Relaxed structures from a DFT study of the aqueous equilibrium [Sb(OH)5(H2O)] ⇌ [Sb(OH)6]⁻ + H⁺

They can include metastable forms and fragments. Learned potentials proposed many of the starting structures.

A dissolved species (7 H, 6 O and 1 Sb atoms, singlet), relaxed in B3LYP-D4 in a continuum of water:
14
pbc="F F F"
Sb 0.292 0.04 -0.185
O -0.939 -1.122 1.348
O -0.715 1.65 0.435
O -1.243 -0.587 -1.303
O 1.305 0.924 -1.644
O 1.575 0.353 1.298
O 1.267 -1.673 -0.401
H 0.82 -2.217 -1.07
H -1.513 1.766 -0.109
H -1.142 -0.229 -2.202
H -0.413 -1.343 2.138
H 1.371 1.191 1.746
H 1.036 1.855 -1.725
H -1.7 -0.608 1.673

A dissolved species (5 H, 5 O and 1 Sb atoms, singlet), relaxed in B3LYP-D4 in a continuum of water:
11
pbc="F F F"
Sb 0.136 -0.015 -0.067
O 0.476 0.673 -1.899
O 0.026 -0.783 1.768
O -0.339 1.748 0.658
O -1.334 -1.114 -0.765
O 1.987 -0.636 -0.157
H -0.343 1.021 -2.292
H -0.823 -0.562 2.189
H -0.323 2.419 -0.049
H -1.701 -1.679 -0.062
H 2.239 -1.073 0.676

A dissolved species (7 H, 6 O and 1 Sb atoms, singlet), relaxed in B3LYP-D4 in a continuum of water:
14
pbc="F F F"
Sb 0.114 0.299 0.022
O -0.086 -1.976 0.134
O -1.821 0.092 0.486
O -0.246 0.02 -1.919
O 0.679 0.209 1.924
O 0.148 2.282 0.002
O 2.034 -0.033 -0.36
H -0.121 -2.295 1.054
H 0.682 -2.421 -0.27
H -2.185 0.965 0.714
H -1.204 0.028 -2.08
H -0.102 0.26 2.499
H -0.07 2.616 -0.885
H 2.18 -0.046 -1.321

A dissolved species (5 H, 5 O and 1 Sb atoms, singlet), relaxed in B3LYP-D4 in a continuum of water:
11
pbc="F F F"
Sb -0.179 -0.13 0.127
O 1.361 -1.34 -0.022
O 0.943 1.524 0.209
O -1.379 -1.695 0.285
O -0.947 0.395 1.847
O -1.043 0.364 -1.565
H 2.191 -0.833 -0.088
H 1.537 1.581 -0.56
H -1.264 -2.294 -0.471
H -0.555 1.234 2.149
H -0.665 1.192 -1.911

A dissolved species with 12 outer waters (31 H, 18 O and 1 Sb atoms, singlet), relaxed in B3LYP-D4 in a continuum of water:
50
pbc="F F F"
Sb -1.046 0.383 -0.629
O -0.993 -1.664 -0.145
O -2.762 0.334 0.406
O -2.013 -0.167 -2.309
O 0.029 0.876 0.981
O -1.208 2.334 -1.08
O 0.643 0.059 -1.62
H -0.764 -1.946 0.808
H -0.586 -2.335 -0.817
H -3.041 1.253 0.645
H -2.953 -0.322 -2.123
H -0.519 1.269 1.699
H -1.636 2.457 -1.944
H 1.126 0.905 -1.83
O -3.4 2.844 1.421
H -2.755 2.658 2.141
H -4.265 2.858 1.857
O 2.732 -1.157 -0.395
H 2.521 -1.115 0.566
H 1.932 -0.757 -0.829
O 2.221 2.214 -2.159
H 3.034 1.868 -1.724
H 1.867 2.906 -1.555
O 1.739 -0.79 2.164
H 2.23 -0.336 2.865
H 1.137 -0.107 1.757
O -0.112 -3.383 -1.807
H -0.29 -2.955 -2.68
H 0.869 -3.501 -1.742
O -0.913 -1.972 -4.014
H -0.201 -1.523 -4.493
H -1.31 -1.274 -3.431
O -1.469 1.863 3.123
H -1.048 2.17 3.94
H -1.865 0.982 3.323
O 4.404 0.944 -0.98
H 4.71 1.344 -0.152
H 3.872 0.156 -0.704
O -0.502 -2.374 2.295
H 0.337 -1.886 2.46
H -1.213 -1.819 2.694
O 2.6 -3.633 -1.492
H 2.727 -2.766 -1.027
H 2.806 -4.311 -0.83
O 0.845 4.01 -0.536
H 1.057 3.905 0.404
H 0.056 3.429 -0.684
O -2.538 -0.638 2.925
H -2.698 -0.366 1.981
H -3.396 -0.922 3.274

A dissolved species with 12 outer waters (31 H, 18 O and 1 Sb atoms, singlet), relaxed in B3LYP-D4 in a continuum of water:
50
pbc="F F F"
Sb 0.496 0.51 0.543
O 0.856 -1.458 1.346
O -1.428 0.1 0.988
O 0.292 -0.425 -1.222
O 0.907 1.17 2.37
O 0.107 2.343 -0.126
O 2.466 0.658 0.235
H 1.71 -1.609 1.873
H 0.734 -2.2 0.676
H -1.75 0.742 1.666
H -0.532 -0.189 -1.717
H 0.081 1.404 2.837
H -0.203 2.368 -1.073
H 2.703 0.506 -0.702
O -0.761 2.552 -2.683
H 0.053 2.457 -3.233
H -1.246 1.707 -2.795
O 1.615 2.282 -4.082
H 2.003 1.486 -3.643
H 1.499 2.029 -5.01
O 0.346 -3.116 -0.636
H 0.278 -2.252 -1.103
H -0.59 -3.374 -0.463
O 4.362 0.364 2.112
H 5.211 0.206 1.672
H 3.713 0.529 1.378
O -1.839 1.928 3.006
H -2.587 1.996 3.617
H -1.791 2.789 2.517
O -3.321 -0.974 -0.67
H -3.117 -1.928 -0.574
H -2.68 -0.543 -0.053
O 2.974 -1.851 2.807
H 3.454 -2.656 2.56
H 3.592 -1.1 2.602
O -2.311 -3.545 0.018
H -2.745 -4.41 0.067
H -2.271 -3.201 0.948
O 2.519 0.152 -2.608
H 2.959 -0.616 -3
H 1.66 -0.181 -2.24
O -1.963 0.038 -2.743
H -1.969 -0.543 -3.518
H -2.572 -0.38 -2.074
O -2.043 -2.221 2.379
H -2.904 -2.014 2.772
H -1.767 -1.388 1.923
O -1.325 4.046 1.398
H -2.065 4.366 0.861
H -0.808 3.446 0.795

A dissolved species with 12 outer waters (31 H, 18 O and 1 Sb atoms, singlet), relaxed in B3LYP-D4 in a continuum of water:
50
pbc="F F F"
Sb 0.124 0.499 -0.107
O -0.028 -1.553 0.55
O -1.837 0.434 0.367
O -0.208 -0.212 -1.939
O 0.673 1.011 1.735
O 0.051 2.414 -0.648
O 2.084 0.259 -0.41
H -0.191 -1.691 1.555
H 0.749 -2.159 0.298
H -2.231 1.305 0.199
H -1.145 -0.49 -2.1
H -0.028 1.522 2.217
H -0.033 2.53 -1.632
H 2.273 -0.06 -1.318
O 1.889 -0.605 3.473
H 1.477 0.061 2.855
H 2.192 -0.102 4.243
O -2.485 -0.078 2.929
H -2.319 0.051 1.956
H -3.417 -0.329 3.011
O -0.478 -1.953 3.054
H 0.315 -1.523 3.448
H -1.222 -1.318 3.183
O -0.121 2.912 -3.325
H -0.84 2.399 -3.724
H 0.706 2.553 -3.735
O 2.124 -0.535 -3.154
H 2.348 -1.409 -3.506
H 1.173 -0.576 -2.873
O 1.99 -3.106 0.027
H 1.896 -3.952 0.49
H 2.664 -2.589 0.544
O -2.752 -1.107 -2.431
H -2.773 -1.603 -3.263
H -2.735 -1.795 -1.72
O 3.542 -1.293 1.299
H 3.081 -0.657 0.697
H 3.105 -1.136 2.164
O 2.23 1.927 -4.333
H 2.244 1.863 -5.3
H 2.256 0.993 -4.01
O -1.23 2.435 3.123
H -1.84 1.671 3.188
H -1.539 2.954 2.342
O -2.441 -2.791 -0.296
H -2.243 -3.714 -0.513
H -1.584 -2.408 -0.009
O -1.741 3.851 0.8
H -2.61 3.753 0.384
H -1.113 3.35 0.217

A dissolved species (6 H, 6 O and 1 Sb atoms, charge -1, singlet), relaxed in B3LYP-D4 in a continuum of water:
13
pbc="F F F"
Sb -0.001 0 -0.002
O -0.72 1.88 -0.166
O -0.973 -0.28 -1.75
O 1.722 0.445 -0.957
O 1.059 0.489 1.648
O 0.495 -1.955 0.106
O -1.583 -0.578 1.113
H -0.333 2.424 0.538
H -0.948 -1.225 -1.973
H 1.563 0.432 -1.915
H 0.533 0.272 2.434
H 1.376 -2.076 -0.283
H -2.191 0.172 1.207

A dissolved species (6 H, 6 O and 1 Sb atoms, charge -1, singlet), relaxed in B3LYP-D4 in a continuum of water:
13
pbc="F F F"
Sb 0.144 -0.14 0.078
O -1.52 -0.666 -0.952
O 1.291 -1.391 -1.003
O -0.91 1.157 1.225
O 0.582 1.314 -1.263
O -0.233 -1.662 1.34
O 1.767 0.301 1.184
H -0.813 -1.351 2.054
H 0.742 -1.838 -1.667
H -1.612 -0.08 -1.721
H 2.236 1.051 0.782
H 0.158 2.141 -0.981
H -1.833 1.164 0.923

A dissolved species (6 H, 6 O and 1 Sb atoms, charge -1, singlet), relaxed in B3LYP-D4 in a continuum of water:
13
pbc="F F F"
Sb -0.109 -0.057 0.001
O 0.445 -1.754 0.947
O -1.917 -0.94 -0.041
O 1.722 0.763 0.291
O -0.665 0.85 1.719
O -0.761 1.497 -1.112
O 0.443 -0.803 -1.794
H 1.373 -1.671 1.218
H -2.522 -0.399 -0.573
H 2.264 0.623 -0.503
H 0.06 1.41 2.04
H -1.081 2.197 -0.52
H 0.748 -1.717 -1.674

A dissolved species (6 H, 6 O and 1 Sb atoms, charge -1, singlet), relaxed in B3LYP-D4 in a continuum of water:
13
pbc="F F F"
Sb -0.008 0.115 0.04
O 0.166 -0.506 1.954
O 0.148 -1.783 -0.651
O -0.16 2 0.729
O 1.997 0.354 0.007
O -2.022 -0.009 0.113
O -0.18 0.726 -1.877
H -0.719 -0.659 2.322
H 0.245 -2.387 0.104
H -0.283 2.608 -0.018
H 2.412 -0.468 -0.302
H -2.3 -0.89 -0.184
H 0.705 0.898 -2.237

A dissolved species with 12 outer waters (30 H, 18 O and 1 Sb atoms, charge -1, singlet), relaxed in B3LYP-D4 in a continuum of water:
49
pbc="F F F"
Sb 0.642 -0.939 0.321
O 1.568 -2.647 0.886
O -1.095 -1.95 0.431
O 2.423 0.056 0.351
O 0.366 -0.399 2.234
O -0.289 0.712 -0.383
O 0.877 -1.382 -1.65
H 2.427 -2.43 1.309
H -1.37 -2.232 -0.464
H 2.688 0.302 -0.561
H 0.855 0.437 2.41
H -0.803 1.181 0.317
H 1.411 -2.203 -1.743
O 4.048 -1.519 1.847
H 3.614 -0.848 1.265
H 4.8 -1.849 1.333
O -3.942 1.177 -0.304
H -3.426 0.931 -1.118
H -4.784 1.543 -0.614
O 1.975 1.964 2.294
H 2.297 1.425 1.536
H 1.414 2.658 1.876
O 2.227 -3.863 -1.454
H 3.187 -3.806 -1.574
H 2.067 -3.56 -0.524
O 0.331 3.828 0.988
H -0.517 3.343 1.095
H 0.611 3.611 0.073
O -2.059 0.297 3.286
H -1.181 -0.022 2.96
H -2.697 -0.209 2.73
O 0.988 2.727 -1.578
H 0.399 3.08 -2.263
H 0.494 1.958 -1.179
O -3.528 -1.062 1.354
H -2.656 -1.371 1.009
H -3.768 -0.306 0.773
O -1.584 -2.216 -2.442
H -1.587 -2.96 -3.062
H -0.635 -1.955 -2.329
O -1.934 2.232 1.311
H -2.004 1.642 2.1
H -2.717 2.009 0.759
O 2.657 0.619 -2.477
H 2.146 1.441 -2.317
H 1.99 -0.097 -2.38
O -2.228 0.509 -2.283
H -1.476 0.588 -1.643
H -2.221 -0.445 -2.505

A dissolved species with 12 outer waters (30 H, 18 O and 1 Sb atoms, charge -1, singlet), relaxed in B3LYP-D4 in a continuum of water:
49
pbc="F F F"
Sb -0.012 -0.054 0.215
O 0.628 -1.524 1.441
O -1.801 -1.026 0.197
O 1.76 0.916 0.33
O -0.57 1.041 1.811
O -0.719 1.32 -1.083
O 0.598 -1.091 -1.396
H 1.479 -1.265 1.854
H -2.281 -0.805 -0.631
H 2.218 0.927 -0.55
H -1.304 0.596 2.285
H -0.896 2.205 -0.674
H 0.627 -2.057 -1.189
O -1.779 -3.702 0.494
H -2.581 -4.072 0.096
H -1.843 -2.717 0.364
O -1.039 -2.79 3.161
H -0.386 -2.294 2.602
H -1.47 -3.363 2.5
O -0.589 -0.95 -3.795
H -0.394 -1.761 -4.287
H -0.144 -1.057 -2.909
O -0.116 3.661 2.262
H -0.322 2.694 2.187
H 0.844 3.689 2.045
O 3.012 1.138 -2.116
H 2.206 1.283 -2.675
H 3.363 0.282 -2.402
O -1.274 3.863 -0.198
H -0.846 3.918 0.696
H -0.78 4.485 -0.752
O 0.643 1.615 -3.412
H 0.145 1.58 -2.555
H 0.345 0.798 -3.857
O -2.802 0.02 -2.309
H -2.163 0.665 -1.924
H -2.242 -0.453 -2.959
O 2.491 3.324 1.364
H 2.224 2.441 1.001
H 3.156 3.125 2.04
O 0.53 -3.848 -1.003
H -0.294 -3.904 -0.461
H 1.237 -4.145 -0.412
O 3.123 -0.367 2.303
H 2.755 0.208 1.586
H 2.987 0.137 3.119
O -2.783 -0.601 2.737
H -2.685 -0.736 1.767
H -2.254 -1.35 3.091

A dissolved species with 12 outer waters (30 H, 18 O and 1 Sb atoms, charge -1, singlet), relaxed in B3LYP-D4 in a continuum of water:
49
pbc="F F F"
Sb -0.288 -0.495 -0.963
O -0.182 -2.235 0.074
O -2.268 -0.889 -1.026
O 1.695 -0.196 -0.743
O -0.592 0.511 0.788
O -0.432 1.243 -1.977
O 0.01 -1.418 -2.722
H 0.702 -2.319 0.501
H -2.74 -0.178 -1.497
H 2.135 0.032 -1.604
H 0.183 1.076 0.983
H -1.364 1.563 -1.963
H -0.133 -2.38 -2.619
O 3.078 3.257 -2.467
H 3.865 3.501 -1.957
H 2.323 3.321 -1.823
O 2.009 -0.413 3.274
H 2.41 -0.462 4.154
H 1.03 -0.539 3.405
O -0.684 -0.601 3.28
H -0.708 -0.188 2.38
H -1.068 -1.489 3.107
O 0.935 3.282 -0.782
H 1.271 2.905 0.053
H 0.423 2.537 -1.193
O -1.922 -2.85 2.138
H -2.684 -2.264 1.933
H -1.312 -2.689 1.377
O 2.472 -2.093 1.074
H 2.414 -1.406 0.371
H 2.385 -1.579 1.907
O -2.937 1.792 1.071
H -2.034 1.379 1.004
H -2.817 2.6 1.592
O 2.097 1.581 1.271
H 2.138 1.013 2.069
H 2.116 0.938 0.52
O -0.524 -4.17 -1.809
H 0.258 -4.741 -1.839
H -0.384 -3.586 -1.023
O -3.148 1.837 -1.665
H -3.618 2.585 -2.06
H -3.179 1.974 -0.686
O -3.824 -1.005 1.194
H -3.725 -0.089 1.509
H -3.267 -1.007 0.374
O 2.956 0.582 -3.031
H 3.078 1.55 -2.858
H 3.852 0.221 -3.097
